Relaxed structures: amorphous Al62B20Si18 oxide

A learned potential made each cell by melting and quenching, and DFT then relaxed it at 0 K.

A cell of the glass, with its volume free (Al24B8O62Si7), relaxed in r2SCAN+rVV10:
101
Lattice="10.4667 0 0 0 10.4667 0 0 0 10.4667" pbc="T T T"
O 10.26 0.38 0.06
Al 8.623 1.405 0.148
O 8.114 5.594 0.248
O 1.215 3.691 0.258
O 6.999 2.105 0.496
Al 9.737 9.459 1.019
O 0.538 6.353 1.136
O 6.726 7.451 1.072
Al 5.662 8.838 1.163
O 8.351 10.403 1.563
O 9.485 2.423 1.692
Al 0.773 2.874 1.729
O 1.676 1.401 1.915
Al 7.465 5.861 1.945
O 4.234 8.247 1.957
O 0.071 8.661 2.291
Si 10.323 7.074 2.369
O 3.934 0.786 2.744
O 3.053 5.72 2.695
O 8.808 6.685 2.661
O 6.103 9.718 2.689
B 2.655 1.266 2.804
O 7.802 4.167 2.804
O 5.913 5.634 2.849
Al 4.46 6.681 2.767
Si 7.486 0.037 2.967
Si 8.555 2.736 3.006
O 1.07 3.994 3.01
O 7.392 1.632 3.214
Al 4.331 9.385 3.5
Si 1.863 5.237 3.632
O 0.668 6.488 3.739
O 2.607 9.226 3.937
O 2.453 1.84 4.119
Al 6.414 4.398 4.092
O 9.669 2.569 4.23
O 4.785 7.617 4.246
O 8.198 9.971 4.304
O 5.323 3.012 4.389
Al 4.24 1.58 4.468
Al 0.791 1.829 4.829
O 4.793 10.369 4.944
O 0.603 0.13 5.097
O 2.319 5.1 5.159
O 8.921 7.915 5.199
Si 1.779 9.494 5.242
O 7.581 3.721 5.318
Al 10.325 6.934 5.295
B 8.606 9.204 5.346
B 5.037 7.082 5.468
O 5.346 5.692 5.565
Al 9.343 3.506 5.808
O 1.111 8.082 5.872
Al 6.046 2.594 6.031
O 0.853 3.07 6.034
O 9.941 5.349 6.063
O 4.253 1.844 6.318
Al 2.265 4.03 6.525
Al 4.303 0.028 6.646
O 6.793 1.155 6.6
O 4.974 7.848 6.552
O 2.603 9.79 6.675
O 8.645 9.793 6.659
B 5.104 5.154 6.918
O 9.156 2.15 6.969
O 5.922 3.943 7.137
Si 8.215 0.885 7.256
O 3.766 4.856 7.306
Al 1.207 8.543 7.635
Al 9.589 5.924 7.69
O 9.978 7.588 7.739
O 8.102 5.07 7.951
O 5.815 5.879 8.025
B 6.706 4.715 8.098
O 5.144 9.769 8.071
Al 5.58 7.853 8.186
O 1.951 3.769 8.27
Al 8.935 8.993 8.444
O 0.233 9.763 8.466
O 7.325 7.969 8.632
O 8.263 0.346 8.83
O 2.141 7.731 8.798
O 1.287 1.348 8.966
O 5.401 1.423 9.015
Al 3.462 4.342 9.037
O 10.297 5.126 9.101
B 5.466 0.065 9.191
Al 0.67 2.948 9.169
B 0.498 0.351 9.308
O 6.838 3.831 9.262
B 3.172 7.102 9.381
O 4.438 7.51 9.492
O 9.389 2.769 9.627
Al 8.59 4.323 9.588
O 2.802 5.79 9.875
Si 5.871 2.66 9.96
O 4.503 3.512 10.136
Al 7.814 7.295 10.204
O 9.171 8.394 10.221
Al 1.106 5.422 10.339
O 5.775 9.929 10.34

A cell of the glass, with its volume free (Al24B8O62Si7), relaxed in r2SCAN+rVV10:
101
Lattice="10.5917 0 0 0 10.5917 0 0 0 10.5917" pbc="T T T"
O 1.263 4.601 0.038
O 3.858 5.652 0.002
Al 3.141 9.992 0.177
O 8.649 6.149 0.501
Al 0.432 8.599 0.522
O 10.201 1.194 0.565
Al 10.321 5.553 0.575
Al 6.376 2.937 0.766
Al 4.431 7.155 0.783
O 2.629 0.968 0.924
Al 2.879 4.461 1
Al 7.441 7.198 1.13
O 9.558 3.92 1.188
O 0.463 7.014 1.341
B 9.676 0.242 1.363
O 5.386 1.774 1.494
O 5.899 6.507 1.541
O 10.355 9.693 1.642
O 3.008 7.229 1.747
O 8.405 0.381 1.913
O 2.461 9.479 1.948
O 7.056 3.847 2.227
O 4.202 4.374 2.434
O 1.829 4.955 2.542
O 8.094 8.262 2.455
Si 8.671 4.064 2.624
B 3.167 8.389 2.638
Al 2.306 0.638 2.713
Al 5.754 5.145 2.7
Al 1.534 6.688 2.748
O 4.585 8.627 2.784
Al 4.645 1.925 3.027
O 8.561 5.613 3.022
Si 7.942 9.893 3.032
O 2.879 2.325 3.078
B 5.036 9.834 3.211
O 6.374 10.13 3.294
O 4.1 0.242 3.413
O 0.799 0.886 3.737
O 9.389 3.104 3.675
Al 2.811 3.967 3.686
Al 8.93 7.163 3.654
O 2.454 7.871 3.812
O 0.06 6.798 3.989
O 5.835 6.116 4.118
O 8.922 9.96 4.291
O 5.276 2.638 4.443
Al 0.175 2.434 4.529
O 1.361 3.664 4.932
Al 10.474 10.448 4.95
O 7.939 7.483 5.052
Si 6.275 7.21 5.17
O 3.673 4.519 5.254
B 0.187 6.245 5.286
O 5.443 8.575 5.362
Al 2.05 8.046 5.534
O 0.74 9.12 5.526
Si 4.839 3.362 5.803
O 1.504 6.265 5.755
O 10.352 1.437 5.998
O 9.749 5.811 5.998
Al 2.164 4.601 6.226
O 6.184 3.935 6.422
O 6.493 6.553 6.627
Al 8.337 6.585 6.709
O 3.274 8.157 6.703
Si 4.62 9.042 6.748
O 4.272 0.008 6.777
O 3.885 2.655 6.912
Al 6.307 5.114 7.639
Al 10.302 1.568 7.792
O 8.895 7.825 7.849
Al 4.454 1.311 7.898
O 1.686 4.427 7.851
O 5.563 8.705 7.982
O 0.071 9.455 8.069
O 7.927 5.497 8.206
O 6.094 1.722 8.335
O 8.759 1.074 8.374
O 1.156 0.836 8.523
O 4.85 5.305 8.514
B 9.797 8.559 8.561
B 0.999 10.145 8.831
O 10.338 3.085 9.003
Si 7.343 1.156 9.137
Si 0.696 4.471 9.068
O 10.272 5.73 9.301
Al 8.563 6.684 9.382
O 3.745 0.856 9.564
Al 6.036 8.996 9.567
B 4.837 4.972 9.803
O 9.777 8.237 9.893
O 1.607 9.441 9.928
O 6.961 10.398 9.903
O 7.073 7.683 10.073
O 7.726 2.321 10.348
O 5.789 4.236 10.408
Al 9.472 2.6 10.535
B 3.251 1.761 10.551
O 3.285 3.076 10.559
O 4.5 8.775 10.577

A cell of the glass, with its volume free (Al24B8O62Si7), relaxed in r2SCAN+rVV10:
101
Lattice="10.7169 0 0 0 10.7169 0 0 0 10.7169" pbc="T T T"
O 7.967 7.349 0.077
O 0.579 0.327 0.31
O 3.801 7.29 0.544
O 5.293 9.622 0.544
B 1.143 5.385 0.729
O 6.631 1.117 1.107
O 9.558 2.176 1.388
O 1.392 4.158 1.385
O 0.721 6.419 1.439
O 3.44 1.023 1.473
Al 2.821 2.926 1.46
Al 4.907 8.192 1.527
Al 1.748 0.435 1.638
Al 4.983 0.202 1.733
Al 7.985 7.681 1.801
Al 7.912 1.964 2.045
O 7.845 9.406 2.136
Al 0.091 3.195 2.169
O 1.338 1.979 2.331
O 6.238 7.234 2.285
O 1.868 9.577 2.277
O 4.218 9.301 2.742
O 7.459 3.345 2.883
O 3.616 3.368 2.948
O 9.198 7.062 2.894
O 10.015 4.447 3.138
Al 0.215 6.088 3.092
B 2.862 9.256 3.11
B 8.39 10.013 3.197
O 7.853 0.664 3.44
O 5.246 0.99 3.432
Al 6.005 6.174 3.696
Al 8.397 4.341 3.917
Al 3.815 1.964 4.002
O 1.711 5.264 3.956
O 9.252 9.582 4.094
O 4.425 5.914 4.161
Al 3.326 4.581 4.287
O 7.439 5.675 4.383
O 2.552 8.837 4.367
O 2.63 0.762 4.503
Si 6.524 0.76 4.452
Al 9.45 7.894 4.485
O 0.299 7.156 4.582
O 6.292 10.093 5.228
O 6.599 2.098 5.315
O 3.89 3.085 5.334
O 8.845 3.499 5.517
Al 1.267 5.987 5.549
Si 1.763 0.575 5.834
Si 3.087 8.685 5.839
O 0.248 0.131 5.952
O 8.615 7.757 6.006
O 4.68 8.553 6.046
O 10.577 5.106 6.125
O 2.693 4.954 6.248
Si 7.789 2.474 6.376
B 10.004 3.942 6.374
O 2.45 7.308 6.375
B 5.682 9.515 6.351
O 1.941 1.936 6.713
O 2.562 10.019 6.748
O 8.373 1.066 6.782
Al 3.109 3.34 6.923
O 5.316 5.46 6.98
Al 3.722 6.161 7.047
Al 9.752 0.152 7.236
O 10.254 3.043 7.308
B 8.643 8.113 7.265
O 7.119 3.424 7.471
O 5.968 9.816 7.591
O 9.226 9.264 7.834
Si 5.859 4.31 7.971
O 4.565 3.222 8.082
Al 0.864 2.254 8.179
O 1.976 3.717 8.382
O 8.11 7.4 8.356
O 10.577 0.852 8.64
O 3.409 6.452 8.709
Al 2.503 10.144 8.661
O 2.785 1.091 8.967
O 3.813 9.096 9.128
O 6.401 4.981 9.344
Al 5.586 9.607 9.339
O 5.555 0.97 9.528
Al 4.119 2.113 9.479
B 1.292 4.066 9.516
Al 7.013 6.575 9.499
O 5.664 7.698 9.459
O 1.24 9.312 9.452
Al 8.617 8.711 9.623
Si 4.017 7.512 9.69
O 7.341 9.971 9.806
O 8.346 1.667 9.932
O 0.456 2.98 9.898
O 1.247 5.297 10.075
Si 7.044 0.825 10.227
Al 10.078 1.596 10.344
B 0.351 9.791 10.332
O 9.893 9.228 10.621
O 3.642 3.193 10.703

A cell of the glass, with its volume free (Al25B7O62Si7), relaxed in r2SCAN+rVV10:
101
Lattice="10.4703 0 0 0 10.4703 0 0 0 10.4703" pbc="T T T"
O 2.079 6.126 0.13
O 1.309 1.327 0.233
O 1 4.097 0.229
O 6.396 2.93 0.334
O 4.019 1.53 0.439
Al 8.157 2.536 0.471
Al 9.608 8.486 0.542
O 7.952 8.996 0.524
O 4.006 4.331 0.565
O 8.723 4.298 0.622
B 0.142 1.088 0.844
O 4.741 7.61 0.79
Al 5.734 1.393 1.014
O 9.819 2.186 1.211
Al 2.556 1.655 1.345
O 10.321 10.252 1.254
O 7.483 1.135 1.444
Al 2.553 4.811 1.384
Al 10.253 3.984 1.602
O 10.253 7.796 1.99
Al 3.732 7.533 2.196
O 2.557 0.093 2.337
O 2.269 3.147 2.264
Al 1.104 9.399 2.266
O 0.904 5.436 2.374
O 1.986 7.808 2.393
B 0.728 6.933 2.62
O 3.694 5.83 2.715
O 5.306 1.026 2.777
Al 7.315 0.829 3.172
B 4.656 5.124 3.41
Al 3.967 0.04 3.485
O 9.588 3.996 3.465
O 4.243 8.682 3.456
O 5.883 5.721 3.745
O 8.943 1.231 3.85
O 4.354 3.874 3.788
O 0.316 9.698 3.828
O 6.894 2.493 3.947
O 7.067 9.706 3.86
Al 2.278 2.864 4.009
O 0.918 1.794 4.065
O 0.347 6.831 4.059
Al 5.186 2.442 4.305
Al 0.333 5.061 4.305
O 3.476 1.618 4.415
Si 10.353 0.686 4.464
Al 8.536 2.905 4.479
B 7.526 8.716 4.618
Al 10.428 8.332 4.946
O 1.724 4.166 5.02
O 8.718 8.364 5.025
O 6.411 7.827 5.144
Al 4.827 8.623 5.132
Si 6.373 6.138 5.25
O 4.738 10.322 5.258
O 7.869 5.792 5.712
O 1.419 8.412 5.819
O 10.142 0.406 6.01
O 4.981 2.433 6.13
O 10.302 5.151 6.107
Al 3.774 0.953 6.199
O 8.478 2.994 6.177
O 5.279 5.62 6.247
O 3.957 8.095 6.503
O 2.498 6.027 6.715
Si 2.442 7.66 6.73
Si 9.034 5.864 6.84
O 2.253 0.739 6.88
Al 1.423 4.43 6.907
Al 0.651 1.136 7.266
O 9.593 7.264 7.381
O 0.442 2.936 7.474
O 3.195 3.826 7.495
Al 4.068 5.477 7.462
Si 4.553 2.874 7.641
Al 9.147 3.207 7.723
O 4.377 1.32 8.147
O 8.606 4.918 8.195
O 1.861 7.942 8.245
O 5.475 3.885 8.445
O 10.131 0.482 8.575
O 0.858 5.424 8.647
B 8.859 0.776 8.793
Al 0.191 7.137 8.799
O 7.821 10.358 8.758
O 4.359 6.383 8.883
O 8.541 2.164 9.111
O 6.259 8.195 9.127
B 1.849 8.842 9.323
Al 4.08 0.361 9.597
O 2.877 9.614 9.637
Si 6.986 9.473 9.831
Al 8.273 5.548 9.94
Si 5.381 7.05 9.899
O 0.61 8.61 9.9
B 1.329 5.211 9.954
O 9.344 6.902 10.035
Al 5.436 4.24 10.185
O 6.495 5.775 10.195
O 5.703 10.415 10.291

A cell of the glass, with its volume free (Al24B8O62Si7), relaxed in r2SCAN+rVV10:
101
Lattice="10.378 0 0 0 10.378 0 0 0 10.378" pbc="T T T"
O 9.986 6.011 0.082
Al 1.551 6.492 0.051
B 8.934 7.037 0.115
O 7.707 4.374 0.165
Al 6.829 6.071 0.246
O 3.373 6.824 0.16
O 5.657 7.742 0.168
O 0.159 0.274 0.449
O 6.067 1.904 0.537
B 5.578 9.112 0.6
O 5.439 5.096 0.65
O 1.246 8.14 0.682
Al 9.393 1.501 0.807
O 2.633 1.833 0.83
Si 10.332 9.119 0.8
Al 6.345 3.555 0.989
O 10.134 3.206 1.098
O 8.004 6.855 1.332
Al 4.364 6.266 1.568
O 1.54 6.006 1.818
O 5.447 9.399 1.891
Al 2.205 0.924 2.226
O 8.387 1.141 2.232
Al 1.81 7.828 2.441
O 9.967 9.028 2.393
O 2.305 9.569 2.449
O 3.549 4.947 2.459
B 2.223 4.997 2.479
Si 0.264 3.098 2.7
O 6.663 3.547 2.743
O 0.714 1.575 2.843
O 3.637 7.548 2.754
Al 4.03 9.47 2.902
O 5.851 6.399 2.957
Al 7.558 7.219 3.014
O 3.74 0.939 3.168
O 1.45 4.068 3.155
Al 8.929 10.093 3.268
Al 7.715 2.249 3.62
O 9.299 3.404 3.571
O 7.579 8.947 3.61
Al 6.032 4.761 4.038
O 1.23 7.447 4.039
O 8.351 6.15 4.094
O 6.248 1.221 4.21
Al 4.604 1.921 4.257
Al 4.558 7.203 4.32
O 4.854 8.985 4.43
O 4.638 3.659 4.515
O 8.911 0.948 4.624
Al 6.384 9.839 4.606
Al 8.885 4.684 4.724
O 7.335 3.815 5.119
B 1.811 7.166 5.181
O 5.599 6.133 5.31
O 3.159 6.891 5.445
O 1.071 1.289 5.591
O 10.001 9.317 5.647
Si 9.981 0.54 5.83
O 3.416 1.892 5.757
B 2.322 1.022 6.071
Al 3.819 3.643 6.125
O 9.791 4.411 6.175
O 6.767 9.809 6.243
O 1.129 7.045 6.387
O 2.444 4.525 6.751
O 2.572 10.288 6.799
Al 6.926 3.744 6.866
Al 10.086 8.062 6.913
O 5.252 4.109 6.996
Al 5.603 6.018 7.061
O 9.528 1.062 7.277
O 8.235 7.907 7.311
B 9.805 4.904 7.403
O 7.299 5.516 7.421
Al 2.625 6.393 7.354
O 7.28 2.291 7.609
Si 7.006 9.02 7.582
O 9.578 6.235 7.687
O 5.809 7.942 7.917
B 8.2 6.563 7.972
O 4.241 6.075 8.099
O 0.544 8.973 8.15
Si 2.065 9.454 8.124
Al 1.588 4.047 8.232
O 2.985 8.112 8.169
Si 8.278 1.251 8.297
O 10.115 4.06 8.488
O 7.604 10.158 8.594
O 2.027 2.498 8.698
O 1.736 5.682 8.857
Al 4.378 7.495 9.163
O 4.421 1.691 9.255
O 7.913 6.672 9.375
O 2.462 10.343 9.397
Si 2.851 1.518 9.658
O 8.747 1.959 9.67
O 5.415 10.083 10.023
B 5.347 1.118 10.099
Al 9.412 4.295 10.202
O 9.219 8.381 10.299

A cell of the glass, with its volume free (Al24B8O62Si7), relaxed in r2SCAN+rVV10:
101
Lattice="10.5128 0 0 0 10.5128 0 0 0 10.5128" pbc="T T T"
Al 1.999 2.354 0.149
Al 0.996 7.003 0.107
O 5.491 0.252 0.24
O 10.263 0.112 0.519
O 4.287 6.018 0.452
Si 3.116 4.907 0.64
O 9.423 5.315 0.557
Si 9.462 9.148 0.645
O 0.374 2.824 0.732
O 7.619 2.412 0.882
O 1.616 5.527 0.883
Al 6.141 9.261 0.888
O 2.258 9.822 1.006
O 0.03 8.045 1.101
O 4.285 8.567 1.12
O 6.528 5.5 1.303
O 7.973 9.304 1.348
Al 0.115 4.397 1.649
B 3.293 9.352 1.645
O 2.369 1.771 1.811
Al 8.199 5.534 1.794
Al 0.461 1.256 1.941
O 3.742 4.321 2.083
Si 8.217 2.519 2.362
Al 5.121 5.459 2.44
O 8.771 4.058 2.593
O 9.424 1.565 2.74
O 6.139 8.931 2.712
O 1.22 3.765 2.895
O 8.439 6.934 2.918
Al 2.862 2.999 2.997
O 3.541 9.526 3.03
Al 7.905 8.782 3.114
O 0.091 5.881 3.151
O 9.564 9.357 3.232
O 6.887 2.207 3.301
O 4.59 6.862 3.292
O 0.963 0.23 3.469
B 5.746 2.858 3.54
Si 4.783 8.439 3.506
B 9.641 6.669 3.637
O 4.526 2.255 3.722
O 5.765 4.275 3.821
B 10.356 10.09 4.052
Al 1.233 4.652 4.386
Al 2.425 10.171 4.378
O 2.652 3.544 4.772
O 2.043 8.564 4.866
O 7.587 8.919 4.897
O 9.652 7.114 4.966
O 4.871 8.894 5.022
O 10.247 4.459 5.314
Al 3.735 2.322 5.434
O 10.205 10.033 5.401
O 3.043 0.79 5.481
O 1.681 6.008 5.506
Al 5.975 4.368 5.656
Al 9.123 8.706 5.711
O 7.615 3.951 5.93
Si 2.11 7.53 6.038
Al 6.233 9.323 5.962
O 5.391 5.87 6.135
Al 10.498 6.148 6.232
Si 9.127 3.974 6.384
O 4.93 3.118 6.541
O 6.431 0.398 6.608
O 3.448 7.531 6.895
O 0.751 7.641 6.985
O 9.681 2.618 7.061
Si 4.937 6.964 7.181
O 6.098 8.119 7.289
O 8.779 8.221 7.34
O 9.451 5.28 7.38
B 6.875 0.513 7.895
Al 5.289 2.714 8.278
O 6.903 1.867 8.391
B 9.536 2.433 8.403
Al 10.201 8.217 8.411
O 4.784 6.449 8.711
Al 7.406 8.23 8.738
O 7.168 10.033 8.711
O 0.624 9.641 8.927
O 9.811 1.254 8.958
O 4.36 1.447 8.989
O 8.932 3.51 9.135
O 7.594 6.248 9.147
Al 9.179 5.447 9.237
O 0.038 6.618 9.193
O 3.969 9.628 9.255
O 6.01 3.966 9.404
B 0.266 0.448 9.57
B 4.674 0.293 9.67
O 1.628 0.977 9.662
O 8.954 8.6 9.713
Al 2.24 9.65 9.739
Al 7.399 2.852 9.796
Al 6.037 5.784 9.94
O 2.393 7.789 9.863
Al 4.206 7.771 9.984
O 2.974 3.696 10.12
O 6.109 7.965 10.15
